Relaxed structures: InAs0.5625P0.4375/In0.9375Ga0.0625As0.6875P0.3125 on InP(001)

Each layer is strained to the substrate's lattice, and an alloy is one quasirandom cell.

Bulk In0.9375Ga0.0625As0.6875P0.3125, strained in its (001) plane (11 As, 1 Ga, 15 In and 5 P atoms), relaxed in r2SCAN+rVV10:
32
Lattice="8.3226 0 0 0 8.3226 0 0 0 12.2282" pbc="T T T"
In 8.279 0.005 0.814
In 4.163 4.201 0.803
In 8.321 4.157 0.848
In 4.201 8.28 0.768
As 2.106 0.007 2.322
P 6.212 0.006 2.323
P 2.097 4.159 2.292
P 6.225 4.16 2.295
In 2.15 2.143 3.843
In 6.174 2.103 3.803
In 2.106 6.186 3.812
In 6.215 6.227 3.772
As 8.313 2.085 5.309
As 8.312 6.238 5.311
P 4.172 2.188 5.404
As 4.171 6.141 5.408
In 4.162 0.046 6.82
Ga 4.168 4.117 6.824
In 8.317 4.165 6.875
In 0.001 8.318 6.867
As 2.194 4.162 8.311
As 6.129 4.162 8.312
As 2.096 8.315 8.408
As 6.227 8.315 8.408
In 2.099 2.102 9.926
In 6.224 2.108 9.918
In 6.178 6.209 9.949
In 2.147 6.216 9.958
As 4.167 2.09 11.502
As 8.317 2.101 11.474
P 4.168 6.229 11.501
As 8.318 6.221 11.472

A superlattice of the two layers (30 As, 1 Ga, 47 In and 18 P atoms), relaxed in r2SCAN:
96
Lattice="8.3226 0 0 0 8.3226 0 0 0 36.6919" pbc="T T T"
In 4.197 0.042 0.735
In 4.171 4.114 0.703
In 8.317 4.164 0.758
In 8.286 8.32 0.792
As 2.098 0.002 2.3
P 6.223 0.001 2.281
As 2.101 4.163 2.297
As 6.225 4.161 2.299
In 6.239 2.034 3.801
In 6.197 6.289 3.814
In 2.082 2.083 3.868
In 2.132 6.244 3.881
As 4.185 2.077 5.403
As 8.297 2.076 5.4
P 4.189 6.251 5.375
As 8.301 6.25 5.371
In 4.211 4.218 6.904
In 4.205 8.272 6.914
In 8.272 4.172 6.953
In 8.278 8.315 6.965
As 2.097 4.182 8.45
P 6.224 4.182 8.457
As 2.097 8.305 8.451
P 6.224 8.306 8.458
In 6.196 2.083 9.906
In 2.13 2.076 9.993
In 2.083 6.25 10.045
In 6.237 6.243 9.957
P 4.191 2.072 11.475
As 8.298 2.072 11.47
P 4.186 6.251 11.474
P 8.296 6.254 11.465
In 4.171 4.164 12.929
In 8.316 4.213 12.967
In 4.212 8.32 12.965
In 8.27 8.274 13.008
As 2.093 4.186 14.513
As 6.232 4.181 14.518
As 2.093 8.302 14.501
P 6.227 8.299 14.521
In 6.247 2.04 16.002
In 2.073 2.076 16.045
In 2.123 6.252 16.116
In 6.202 6.277 16.072
As 4.176 2.081 17.578
As 8.305 2.07 17.603
P 4.178 6.246 17.608
As 8.308 6.256 17.629
In 4.173 4.195 19.114
In 4.2 8.293 19.106
In 8.279 0.014 19.208
In 8.311 4.151 19.176
P 2.102 4.156 20.606
P 6.219 4.157 20.628
As 2.12 0.013 20.677
P 6.197 0.012 20.679
In 6.171 2.109 22.147
In 2.109 6.177 22.139
In 6.208 6.224 22.108
In 2.151 2.155 22.178
As 8.315 2.088 23.644
As 8.312 6.235 23.636
P 4.169 2.19 23.742
As 4.167 6.137 23.743
In 4.16 0.044 25.151
Ga 4.166 4.114 25.155
In 8.316 4.168 25.207
In 0.001 8.315 25.194
As 2.195 4.163 26.636
As 6.126 4.163 26.636
As 2.096 8.314 26.738
As 6.227 8.314 26.738
In 2.103 2.106 28.248
In 6.22 2.113 28.241
In 2.151 6.211 28.282
In 6.174 6.204 28.274
As 4.166 2.094 29.831
As 8.318 2.117 29.784
P 4.167 6.219 29.832
As 8.319 6.202 29.782
In 8.279 0.002 31.311
In 4.202 8.278 31.316
In 0.005 4.155 31.41
In 4.159 4.196 31.377
As 2.081 0.003 32.833
P 6.239 0.002 32.834
P 2.093 4.156 32.876
P 6.232 4.157 32.859
In 6.203 2.075 34.335
In 6.244 6.246 34.307
In 2.124 2.104 34.389
In 2.079 6.215 34.36
P 4.18 2.071 35.884
As 8.308 2.073 35.895
As 4.178 6.247 35.895
As 8.306 6.249 35.9
